Relaxed structures from a DFT study of the step O-H* + SiMe3Cl → O-SiMe3* + HCl on hydroxylated α-Al2O3(0001), with 15.3 bridging OH per nm²

They can include metastable forms, forms that only their symmetry keeps from distorting, and reference structures, such as a clean host or a free molecule. Many lattices were held, and may come from another functional. Learned potentials proposed many of the starting structures, and made any amorphous part.

A slab (49 Al, 21 H and 84 O atoms), relaxed in HSE06-D3(BJ) with the first 35 atoms held:
154
Lattice="12.5758 0 0 -6.2879 10.891 0 0 0 17" pbc="T T F"
Al 0.001 0 4.75
Al 8.085 1.556 4.75
Al 3.594 3.112 4.75
Al -0.897 4.668 4.75
Al 7.187 6.224 4.75
Al 2.696 7.78 4.75
Al -1.796 9.335 4.75
O 11.002 0.59 4.887
O 1.299 1.069 4.887
O 3.871 1.453 4.887
O 6.511 2.146 4.887
O 9.383 2.625 4.887
O -0.621 3.009 4.887
O 2.019 3.702 4.887
O 4.892 4.181 4.887
O 7.464 4.565 4.887
O -2.472 5.258 4.887
O 0.401 5.737 4.887
O 2.972 6.121 4.887
O 5.612 6.814 4.887
O -4.091 7.293 4.887
O -1.519 7.677 4.887
O 1.121 8.369 4.887
O 3.994 8.848 4.887
O 6.565 9.233 4.887
O -3.37 9.925 4.887
O -0.498 10.404 4.887
O 2.074 10.789 4.887
Al 5.391 1.038 5.752
Al 0.899 2.594 5.752
Al 8.984 4.149 5.752
Al 4.492 5.705 5.752
Al 0.001 7.261 5.752
Al -4.491 8.817 5.752
Al 3.594 10.373 5.752
Al 2.695 0.519 6.027
Al 10.78 2.075 6.027
Al 6.289 3.631 6.027
Al 1.797 5.187 6.027
Al -2.694 6.743 6.027
Al 5.39 8.299 6.027
Al 0.899 9.854 6.027
O 4.276 0.066 7.021
O 6.788 0.56 7.019
O 9.598 0.932 7.02
O -0.215 1.621 7.022
O 2.296 2.115 7.019
O 5.106 2.488 7.02
O 7.869 3.178 7.021
O 10.381 3.671 7.019
O 0.615 4.044 7.02
O 3.378 4.733 7.021
O 5.889 5.227 7.019
O 8.7 5.6 7.02
O -1.113 6.289 7.021
O 1.398 6.783 7.019
O 4.208 7.155 7.02
O 6.971 7.845 7.022
O -3.093 8.339 7.019
O -0.283 8.711 7.02
O 2.48 9.401 7.021
O 4.991 9.895 7.019
O -4.775 10.267 7.02
Al 8.086 1.555 7.886
Al 3.595 3.11 7.886
Al -0.897 4.666 7.886
Al 7.188 6.222 7.886
Al 2.696 7.778 7.886
Al -1.795 9.334 7.886
Al -6.287 10.89 7.887
Al 5.387 1.038 8.346
Al 0.896 2.594 8.346
Al 8.981 4.15 8.346
Al 4.489 5.706 8.346
Al -0.002 7.262 8.345
Al -4.494 8.817 8.346
Al 3.591 10.374 8.346
O 8.359 0.122 9.192
O 11.187 0.477 9.198
O 1.111 0.964 9.196
O 3.868 1.677 9.191
O 6.695 2.033 9.197
O 9.196 2.52 9.195
O -0.623 3.233 9.192
O 2.204 3.589 9.197
O 4.704 4.076 9.194
O 7.461 4.789 9.191
O -2.287 5.145 9.197
O 0.213 5.632 9.194
O 2.97 6.345 9.191
O 5.797 6.7 9.197
O 8.298 7.187 9.195
O -1.521 7.901 9.191
O 1.306 8.256 9.197
O 3.806 8.744 9.195
O 6.563 9.457 9.192
O -3.186 9.812 9.197
O -0.685 10.299 9.194
Al 2.696 0.517 10.11
Al 10.781 2.073 10.11
Al 6.289 3.629 10.108
Al 1.798 5.185 10.108
Al -2.693 6.741 10.109
Al 5.391 8.296 10.11
Al 0.899 9.852 10.109
Al 12.554 0.019 10.446
Al 8.062 1.575 10.445
Al 3.57 3.131 10.445
Al -0.92 4.687 10.445
Al 7.164 6.242 10.445
Al 2.672 7.799 10.445
Al -1.819 9.355 10.445
O 6.946 0.439 11.337
O 9.603 1.105 11.293
O 2.456 1.995 11.338
O 5.112 2.66 11.291
O -2.037 3.551 11.337
O 0.621 4.217 11.292
O 6.048 5.106 11.337
O 8.706 5.771 11.291
O 1.555 6.662 11.337
O 4.214 7.327 11.292
O -2.934 8.217 11.338
O -0.278 8.883 11.291
O 5.149 9.773 11.338
O -4.768 10.44 11.293
H 4.819 0.595 11.372
O -0.422 1.541 11.351
H 0.329 2.152 11.37
O 7.659 3.095 11.352
H 8.41 3.707 11.373
O 3.17 4.652 11.35
H 3.921 5.263 11.369
O -1.323 6.207 11.352
H -0.571 6.818 11.373
O 6.763 7.763 11.351
H 7.514 8.374 11.371
O 2.271 9.319 11.351
H 3.022 9.93 11.371
O -2.22 10.875 11.351
H 7.359 0.146 12.149
H 2.87 1.702 12.149
H -1.624 3.258 12.149
H 6.462 4.812 12.148
H 1.969 6.369 12.148
H -2.519 7.924 12.148
H 5.563 9.48 12.15
H 9.763 1.381 12.191
H 5.273 2.935 12.189
H 0.782 4.494 12.19
H 8.867 6.045 12.189
H 4.374 7.601 12.191
H -0.116 9.157 12.19
H -4.608 10.716 12.191

A slab (49 Al, 3 C, 29 H, 84 O and 1 Si atoms), relaxed in r2SCAN+rVV10 with the first 35 atoms held:
166
Lattice="12.5758 0 0 -6.2879 10.891 0 0 0 20" pbc="T T F"
Al 0.001 0 4.75
Al 8.085 1.556 4.75
Al 3.594 3.112 4.75
Al -0.897 4.668 4.75
Al 7.187 6.224 4.75
Al 2.696 7.78 4.75
Al -1.796 9.335 4.75
O 11.002 0.59 4.887
O 1.299 1.069 4.887
O 3.871 1.453 4.887
O 6.511 2.146 4.887
O 9.383 2.625 4.887
O -0.621 3.009 4.887
O 2.019 3.702 4.887
O 4.892 4.181 4.887
O 7.464 4.565 4.887
O -2.472 5.258 4.887
O 0.401 5.737 4.887
O 2.972 6.121 4.887
O 5.612 6.814 4.887
O -4.091 7.293 4.887
O -1.519 7.677 4.887
O 1.121 8.369 4.887
O 3.994 8.848 4.887
O 6.565 9.233 4.887
O -3.37 9.925 4.887
O -0.498 10.404 4.887
O 2.074 10.789 4.887
Al 5.391 1.038 5.752
Al 0.899 2.594 5.752
Al 8.984 4.149 5.752
Al 4.492 5.705 5.752
Al 0.001 7.261 5.752
Al -4.491 8.817 5.752
Al 3.594 10.373 5.752
Al 2.696 0.518 6.027
Al 10.78 2.075 6.028
Al 6.289 3.631 6.029
Al 1.798 5.189 6.031
Al -2.694 6.742 6.028
Al 5.388 8.3 6.031
Al 0.9 9.854 6.029
O 4.278 0.064 7.026
O 6.789 0.561 7.025
O 9.599 0.935 7.026
O -0.213 1.623 7.026
O 2.298 2.113 7.022
O 5.106 2.488 7.027
O 7.867 3.181 7.031
O 10.379 3.672 7.024
O 0.618 4.046 7.028
O 3.376 4.737 7.034
O 5.888 5.225 7.026
O 8.698 5.599 7.028
O -1.11 6.287 7.031
O 1.403 6.782 7.035
O 4.202 7.151 7.039
O 6.969 7.847 7.026
O -3.091 8.337 7.022
O -0.277 8.708 7.028
O 2.476 9.404 7.031
O 4.991 9.895 7.024
O -4.772 10.268 7.025
Al 0.002 0.001 7.9
Al 8.089 1.556 7.901
Al 3.592 3.11 7.893
Al -0.896 4.662 7.897
Al 7.182 6.225 7.893
Al 2.694 7.788 7.921
Al -1.79 9.33 7.893
Al 5.393 1.032 8.353
Al 0.896 2.593 8.356
Al 8.979 4.153 8.356
Al 4.482 5.708 8.363
Al 0.008 7.256 8.362
Al -4.492 8.82 8.35
Al 3.593 10.376 8.36
O 8.361 0.129 9.207
O 11.189 0.487 9.207
O 1.117 0.965 9.211
O 3.87 1.663 9.203
O 6.694 2.036 9.212
O 9.192 2.528 9.215
O -0.63 3.236 9.195
O 2.211 3.577 9.206
O 4.703 4.073 9.215
O 7.455 4.795 9.218
O -2.286 5.149 9.212
O 0.228 5.638 9.234
O 5.797 6.706 9.21
O 8.305 7.187 9.199
O -1.518 7.895 9.202
O 1.313 8.236 9.236
O 3.801 8.742 9.203
O 6.568 9.467 9.196
O -3.179 9.806 9.206
O -0.674 10.294 9.204
O 2.96 6.325 9.26
Al 2.698 0.496 10.13
Al 10.779 2.08 10.131
Al 6.283 3.633 10.121
Al -2.693 6.74 10.127
Al 5.396 8.333 10.125
Al 0.919 9.847 10.129
Al 1.809 5.164 10.171
Al 3.566 3.08 10.45
Al -0.015 0.034 10.473
Al 8.057 1.587 10.472
Al -0.915 4.691 10.46
Al 7.175 6.267 10.45
Al 2.697 7.765 10.516
Al -1.805 9.348 10.453
O 9.6 1.124 11.312
O 5.122 2.658 11.297
O 0.631 4.194 11.264
O 8.697 5.769 11.313
O 4.273 7.458 11.338
O 6.787 7.787 11.344
O -2.935 8.221 11.343
O -0.264 8.872 11.293
O 5.127 9.819 11.319
O -4.762 10.422 11.301
O 6.941 0.442 11.356
H 4.839 0.579 11.386
O -0.418 1.559 11.367
O 2.446 1.966 11.353
H 0.333 2.177 11.373
O 7.642 3.124 11.368
O -2.04 3.569 11.353
H 8.4 3.735 11.393
O 3.162 4.57 11.387
H 3.978 5.083 11.412
O 5.992 5.169 11.366
O -1.316 6.215 11.369
H -0.593 6.866 11.361
H 7.535 8.406 11.377
O 2.291 9.325 11.353
H 3.067 9.914 11.374
O -2.208 10.862 11.368
O 1.656 6.657 11.564
H 4.686 6.654 11.662
H 7.341 0.154 12.18
H 9.782 1.349 12.224
H 2.843 1.679 12.18
H 5.306 2.841 12.218
H -1.649 3.275 12.18
H 0.813 4.34 12.192
H 6.387 4.874 12.193
H 8.855 6.051 12.215
H -2.552 7.945 12.18
H -0.127 9.144 12.201
H 5.378 9.445 12.167
H -4.598 10.652 12.216
Si 1.705 6.633 13.221
H 1.283 9.059 13.629
H -0.267 5.118 13.695
H 3.993 5.717 13.662
H 3.984 7.481 13.818
H 1.265 4.212 13.917
H -0.222 8.112 13.871
C 0.778 5.191 14.013
C 3.407 6.574 14.004
C 0.865 8.121 14.005
H 0.769 5.41 15.086
H 3.27 6.468 15.086
H 1.049 8.086 15.084

A slab (49 Al, 3 C, 29 H, 84 O and 1 Si atoms), relaxed in rev-vdW-DF2 with the first 35 atoms held:
166
Lattice="12.5758 0 0 -6.2879 10.891 0 0 0 20" pbc="T T F"
Al 0.001 0 4.75
Al 8.085 1.556 4.75
Al 3.594 3.112 4.75
Al -0.897 4.668 4.75
Al 7.187 6.224 4.75
Al 2.696 7.78 4.75
Al -1.796 9.335 4.75
O 11.002 0.59 4.887
O 1.299 1.069 4.887
O 3.871 1.453 4.887
O 6.511 2.146 4.887
O 9.383 2.625 4.887
O -0.621 3.009 4.887
O 2.019 3.702 4.887
O 4.892 4.181 4.887
O 7.464 4.565 4.887
O -2.472 5.258 4.887
O 0.401 5.737 4.887
O 2.972 6.121 4.887
O 5.612 6.814 4.887
O -4.091 7.293 4.887
O -1.519 7.677 4.887
O 1.121 8.369 4.887
O 3.994 8.848 4.887
O 6.565 9.233 4.887
O -3.37 9.925 4.887
O -0.498 10.404 4.887
O 2.074 10.789 4.887
Al 5.391 1.038 5.752
Al 0.899 2.594 5.752
Al 8.984 4.149 5.752
Al 4.492 5.705 5.752
Al 0.001 7.261 5.752
Al -4.491 8.817 5.752
Al 3.594 10.373 5.752
Al 2.696 0.519 6.049
Al 10.78 2.075 6.051
Al 6.288 3.631 6.05
Al 1.797 5.189 6.054
Al -2.693 6.742 6.05
Al 5.388 8.3 6.053
Al 0.901 9.854 6.051
O 4.276 0.064 7.047
O 6.79 0.559 7.046
O 9.6 0.936 7.047
O -0.216 1.624 7.048
O 2.298 2.111 7.044
O 5.107 2.49 7.048
O 10.379 3.67 7.046
O 0.619 4.047 7.049
O 5.888 5.223 7.048
O 8.699 5.601 7.049
O 6.967 7.848 7.047
O -3.091 8.335 7.043
O -0.274 8.709 7.049
O 4.991 9.894 7.045
O -4.77 10.269 7.046
O 7.864 3.182 7.053
O 3.374 4.738 7.056
O -1.112 6.287 7.053
O 1.404 6.779 7.057
O 4.203 7.153 7.061
O 2.474 9.404 7.052
Al 0.002 0.001 7.931
Al 8.089 1.556 7.931
Al 3.591 3.11 7.924
Al -0.896 4.662 7.928
Al 7.181 6.225 7.923
Al -1.789 9.329 7.923
Al 2.694 7.788 7.953
Al 5.393 1.031 8.384
Al 0.895 2.593 8.389
Al 8.977 4.154 8.388
Al 4.481 5.708 8.396
Al 0.009 7.254 8.395
Al -4.492 8.821 8.382
Al 3.593 10.376 8.392
O 3.868 1.66 9.247
O -0.631 3.235 9.24
O 8.307 7.187 9.241
O -1.519 7.893 9.245
O 3.803 8.741 9.246
O 6.567 9.467 9.24
O -3.179 9.807 9.249
O -0.671 10.293 9.248
O 8.36 0.129 9.251
O 11.187 0.489 9.252
O 1.118 0.964 9.255
O 6.692 2.038 9.254
O 9.192 2.528 9.258
O 2.208 3.579 9.252
O 4.703 4.072 9.259
O 7.453 4.796 9.262
O -2.287 5.15 9.255
O 0.231 5.638 9.28
O 2.961 6.324 9.308
O 5.795 6.709 9.254
O 1.313 8.236 9.28
Al 2.697 0.493 10.183
Al 10.778 2.081 10.185
Al 6.282 3.633 10.171
Al 1.811 5.163 10.23
Al -2.692 6.74 10.179
Al 5.394 8.336 10.178
Al 0.922 9.846 10.181
Al -0.017 0.036 10.535
Al 8.054 1.59 10.532
Al 3.563 3.075 10.509
Al -0.915 4.693 10.52
Al 7.175 6.271 10.508
Al -1.804 9.347 10.512
Al 2.698 7.763 10.581
O 0.633 4.179 11.333
O 6.929 0.442 11.425
O 9.6 1.112 11.379
O -0.414 1.568 11.438
O 2.434 1.961 11.423
H 0.346 2.195 11.445
O 5.126 2.641 11.36
O 7.641 3.134 11.438
O -2.054 3.572 11.422
O 5.97 5.178 11.433
O 8.698 5.752 11.379
O -1.311 6.223 11.439
H -0.581 6.884 11.427
O 4.279 7.45 11.411
O 6.795 7.798 11.411
O -2.945 8.221 11.412
H 7.553 8.426 11.441
O -0.259 8.851 11.356
O 2.3 9.334 11.42
O 5.112 9.822 11.388
H 3.089 9.926 11.439
O -4.76 10.405 11.368
O -2.2 10.868 11.437
H 4.859 0.59 11.454
H 8.409 3.754 11.466
O 3.167 4.569 11.461
H 4.002 5.074 11.489
O 1.647 6.656 11.639
H 4.704 6.621 11.691
H 5.376 9.435 12.238
H 7.345 0.147 12.253
H 9.781 1.352 12.299
H 2.845 1.668 12.253
H 5.311 2.835 12.29
H -1.65 3.27 12.253
H 0.807 4.356 12.269
H 6.369 4.882 12.271
H 8.855 6.048 12.288
H -2.548 7.935 12.252
H -0.124 9.133 12.273
H -4.596 10.65 12.29
Si 1.712 6.629 13.313
H 1.333 9.077 13.71
H -0.302 5.141 13.787
H 3.986 5.65 13.77
H 4.028 7.432 13.889
H 1.225 4.197 14.008
H -0.2 8.152 13.975
C 0.753 5.192 14.106
C 3.422 6.538 14.098
C 0.897 8.143 14.099
H 0.75 5.412 15.188
H 3.282 6.458 15.191
H 1.09 8.112 15.186

A slab (49 Al, 3 C, 29 H, 84 O and 1 Si atoms), relaxed in PBEsol with the first 35 atoms held:
166
Lattice="12.5758 0 0 -6.2879 10.891 0 0 0 20" pbc="T T F"
Al 0.001 0 4.75
Al 8.085 1.556 4.75
Al 3.594 3.112 4.75
Al -0.897 4.668 4.75
Al 7.187 6.224 4.75
Al 2.696 7.78 4.75
Al -1.796 9.335 4.75
O 11.002 0.59 4.887
O 1.299 1.069 4.887
O 3.871 1.453 4.887
O 6.511 2.146 4.887
O 9.383 2.625 4.887
O -0.621 3.009 4.887
O 2.019 3.702 4.887
O 4.892 4.181 4.887
O 7.464 4.565 4.887
O -2.472 5.258 4.887
O 0.401 5.737 4.887
O 2.972 6.121 4.887
O 5.612 6.814 4.887
O -4.091 7.293 4.887
O -1.519 7.677 4.887
O 1.121 8.369 4.887
O 3.994 8.848 4.887
O 6.565 9.233 4.887
O -3.37 9.925 4.887
O -0.498 10.404 4.887
O 2.074 10.789 4.887
Al 5.391 1.038 5.752
Al 0.899 2.594 5.752
Al 8.984 4.149 5.752
Al 4.492 5.705 5.752
Al 0.001 7.261 5.752
Al -4.491 8.817 5.752
Al 3.594 10.373 5.752
Al 2.696 0.519 6.04
Al 10.78 2.075 6.042
Al 6.288 3.63 6.041
Al 1.797 5.189 6.045
Al -2.693 6.742 6.042
Al 5.388 8.3 6.044
Al 0.901 9.854 6.042
O 4.277 0.064 7.038
O 6.788 0.559 7.036
O 9.601 0.936 7.037
O -0.215 1.625 7.039
O 2.296 2.111 7.034
O 5.109 2.488 7.038
O 7.865 3.183 7.043
O 10.378 3.67 7.036
O 0.62 4.046 7.04
O 3.374 4.738 7.046
O 5.886 5.223 7.038
O 8.7 5.6 7.04
O -1.111 6.288 7.043
O 1.403 6.779 7.047
O 6.967 7.849 7.037
O -3.092 8.335 7.033
O -0.273 8.708 7.039
O 2.475 9.406 7.042
O 4.99 9.894 7.036
O -4.769 10.269 7.036
O 4.204 7.152 7.05
Al 0.002 0.001 7.916
Al 8.089 1.555 7.916
Al 3.591 3.109 7.909
Al -0.895 4.663 7.914
Al 7.18 6.226 7.906
Al 2.694 7.788 7.938
Al -1.788 9.327 7.91
Al 5.393 1.03 8.368
Al 0.895 2.594 8.374
Al 8.977 4.154 8.372
Al 4.48 5.708 8.379
Al 0.01 7.254 8.38
Al -4.492 8.821 8.366
Al 3.593 10.377 8.376
O 8.362 0.131 9.23
O 11.188 0.49 9.233
O 1.117 0.964 9.234
O 3.869 1.66 9.224
O 6.694 2.037 9.233
O 9.19 2.53 9.238
O -0.63 3.237 9.22
O 2.208 3.577 9.235
O 4.701 4.071 9.236
O 7.452 4.798 9.24
O -2.287 5.148 9.236
O 5.795 6.71 9.232
O 8.306 7.187 9.219
O -1.518 7.894 9.224
O 3.802 8.742 9.226
O 6.568 9.47 9.218
O -3.178 9.804 9.231
O -0.673 10.291 9.229
O 0.23 5.637 9.261
O 2.962 6.325 9.287
O 1.317 8.236 9.259
Al 6.279 3.633 10.141
Al -2.694 6.739 10.15
Al 2.697 0.492 10.154
Al 10.776 2.082 10.158
Al 1.812 5.163 10.211
Al 5.395 8.338 10.152
Al 0.923 9.846 10.153
Al -0.017 0.038 10.508
Al 8.052 1.592 10.506
Al 3.561 3.072 10.483
Al -0.915 4.693 10.495
Al 7.173 6.275 10.479
Al -1.804 9.346 10.49
Al 2.704 7.764 10.553
O 5.128 2.639 11.325
O 0.632 4.182 11.316
O 8.693 5.751 11.349
O -0.256 8.848 11.325
O -4.76 10.402 11.337
O 6.934 0.438 11.395
H 4.865 0.588 11.408
O 9.598 1.115 11.351
O -0.415 1.571 11.408
O 2.442 1.951 11.398
H 0.345 2.203 11.406
O 7.635 3.141 11.406
O -2.045 3.567 11.399
H 8.401 3.768 11.424
O 3.169 4.566 11.432
H 4.013 5.063 11.448
O 5.962 5.183 11.397
O -1.315 6.226 11.408
H -0.587 6.894 11.378
O 4.284 7.452 11.387
O 6.795 7.803 11.378
O -2.939 8.213 11.388
H 7.552 8.437 11.399
O 2.301 9.336 11.391
O 5.112 9.822 11.357
H 3.096 9.927 11.4
O -2.201 10.869 11.407
H 4.713 6.61 11.632
O 1.651 6.652 11.601
H 7.38 0.114 12.197
H 2.898 1.625 12.193
H 5.325 2.838 12.25
H -1.593 3.233 12.193
H 0.792 4.409 12.247
H 6.374 4.871 12.223
H 8.847 6.08 12.247
H -2.5 7.895 12.195
H -0.094 9.103 12.247
H 5.394 9.41 12.191
H 9.775 1.395 12.26
H -4.595 10.674 12.25
Si 1.71 6.621 13.271
H 1.36 9.066 13.603
H -0.328 5.169 13.719
H 3.942 5.59 13.733
H 4.039 7.373 13.822
H -0.182 8.162 13.927
H 1.184 4.201 13.969
C 0.725 5.205 14.05
C 0.918 8.151 14.034
C 3.41 6.5 14.054
H 0.715 5.436 15.131
H 3.273 6.442 15.149
H 1.13 8.152 15.118

A slab (49 Al, 3 C, 29 H, 84 O and 1 Si atoms), relaxed in HSE06-D3(BJ) with the first 35 atoms held:
166
Lattice="12.5758 0 0 -6.2879 10.891 0 0 0 20" pbc="T T F"
Al 0.001 0 4.75
Al 8.085 1.556 4.75
Al 3.594 3.112 4.75
Al -0.897 4.668 4.75
Al 7.187 6.224 4.75
Al 2.696 7.78 4.75
Al -1.796 9.335 4.75
O 11.002 0.59 4.887
O 1.299 1.069 4.887
O 3.871 1.453 4.887
O 6.511 2.146 4.887
O 9.383 2.625 4.887
O -0.621 3.009 4.887
O 2.019 3.702 4.887
O 4.892 4.181 4.887
O 7.464 4.565 4.887
O -2.472 5.258 4.887
O 0.401 5.737 4.887
O 2.972 6.121 4.887
O 5.612 6.814 4.887
O -4.091 7.293 4.887
O -1.519 7.677 4.887
O 1.121 8.369 4.887
O 3.994 8.848 4.887
O 6.565 9.233 4.887
O -3.37 9.925 4.887
O -0.498 10.404 4.887
O 2.074 10.789 4.887
Al 5.391 1.038 5.752
Al 0.899 2.594 5.752
Al 8.984 4.149 5.752
Al 4.492 5.705 5.752
Al 0.001 7.261 5.752
Al -4.491 8.817 5.752
Al 3.594 10.373 5.752
Al 2.696 0.518 6.024
Al 10.78 2.075 6.026
Al 6.288 3.631 6.026
Al 1.797 5.189 6.028
Al -2.693 6.742 6.025
Al 5.388 8.3 6.028
Al 0.9 9.854 6.026
O 4.279 0.063 7.017
O 6.789 0.562 7.016
O 9.598 0.935 7.017
O -0.213 1.623 7.017
O 2.298 2.114 7.013
O 5.105 2.488 7.018
O 7.868 3.18 7.022
O 10.379 3.673 7.015
O 0.617 4.046 7.019
O 3.377 4.737 7.024
O 5.888 5.226 7.017
O 8.697 5.599 7.019
O -1.109 6.286 7.022
O 1.404 6.782 7.026
O 4.201 7.151 7.03
O 6.97 7.846 7.017
O -3.091 8.338 7.013
O -0.277 8.708 7.019
O 2.476 9.403 7.021
O 4.991 9.897 7.015
O -4.772 10.267 7.016
Al 0.002 0.001 7.884
Al 8.088 1.556 7.884
Al 3.591 3.11 7.876
Al -0.896 4.663 7.881
Al 7.182 6.225 7.876
Al 2.694 7.789 7.904
Al -1.789 9.329 7.877
Al 5.393 1.031 8.339
Al 0.896 2.593 8.342
Al 8.978 4.153 8.342
Al 4.482 5.708 8.348
Al 0.009 7.255 8.348
Al -4.491 8.82 8.336
Al 3.592 10.377 8.346
O 8.361 0.13 9.185
O 11.189 0.487 9.187
O 1.116 0.964 9.19
O 3.87 1.662 9.182
O 6.694 2.036 9.19
O 9.191 2.528 9.193
O -0.629 3.236 9.174
O 2.21 3.576 9.186
O 4.702 4.073 9.192
O 7.455 4.796 9.196
O -2.286 5.148 9.19
O 0.228 5.639 9.213
O 2.961 6.326 9.239
O 5.797 6.707 9.187
O 8.305 7.186 9.177
O -1.517 7.895 9.181
O 1.315 8.234 9.214
O 3.801 8.742 9.18
O 6.569 9.468 9.174
O -3.178 9.805 9.186
O -0.675 10.293 9.183
Al 2.697 0.494 10.101
Al 10.779 2.08 10.103
Al 6.281 3.633 10.09
Al 1.81 5.162 10.143
Al -2.693 6.739 10.097
Al 5.396 8.335 10.094
Al 0.919 9.846 10.099
Al -0.015 0.034 10.447
Al 8.056 1.588 10.445
Al 3.565 3.076 10.422
Al -0.915 4.691 10.432
Al 7.174 6.267 10.423
Al -1.805 9.347 10.427
Al 2.699 7.765 10.486
O 0.631 4.201 11.239
O 6.946 0.44 11.328
O 9.598 1.13 11.286
O -0.419 1.559 11.337
O 2.452 1.96 11.327
H 0.328 2.174 11.344
O 5.122 2.662 11.269
O 7.637 3.125 11.338
O -2.033 3.566 11.327
O 5.989 5.171 11.335
O 8.695 5.771 11.286
O -1.319 6.214 11.337
H -0.601 6.863 11.325
O 4.277 7.46 11.306
O 6.788 7.788 11.312
O -2.928 8.216 11.318
H 7.533 8.404 11.346
O -0.263 8.873 11.263
O 2.293 9.326 11.317
O 5.13 9.816 11.291
H 3.065 9.913 11.338
O -4.763 10.425 11.275
O -2.207 10.861 11.337
H 4.838 0.574 11.354
H 8.39 3.735 11.364
O 3.162 4.565 11.355
H 3.977 5.071 11.381
O 1.666 6.656 11.536
H 4.685 6.646 11.598
H 7.349 0.152 12.147
H 2.854 1.672 12.146
H -1.637 3.271 12.146
H -2.537 7.934 12.145
H 5.385 9.442 12.133
H 9.772 1.367 12.192
H 5.302 2.851 12.185
H 0.802 4.365 12.162
H 6.381 4.88 12.159
H 8.847 6.063 12.181
H -0.123 9.14 12.168
H -4.604 10.663 12.184
Si 1.719 6.633 13.188
H 3.97 5.649 13.631
H 1.348 9.064 13.566
H -0.285 5.165 13.653
H 4.022 7.415 13.762
H -0.17 8.15 13.845
H 1.224 4.226 13.883
C 0.758 5.213 13.977
C 3.419 6.53 13.965
C 0.917 8.143 13.965
H 0.75 5.435 15.049
H 3.284 6.444 15.048
H 1.116 8.121 15.041
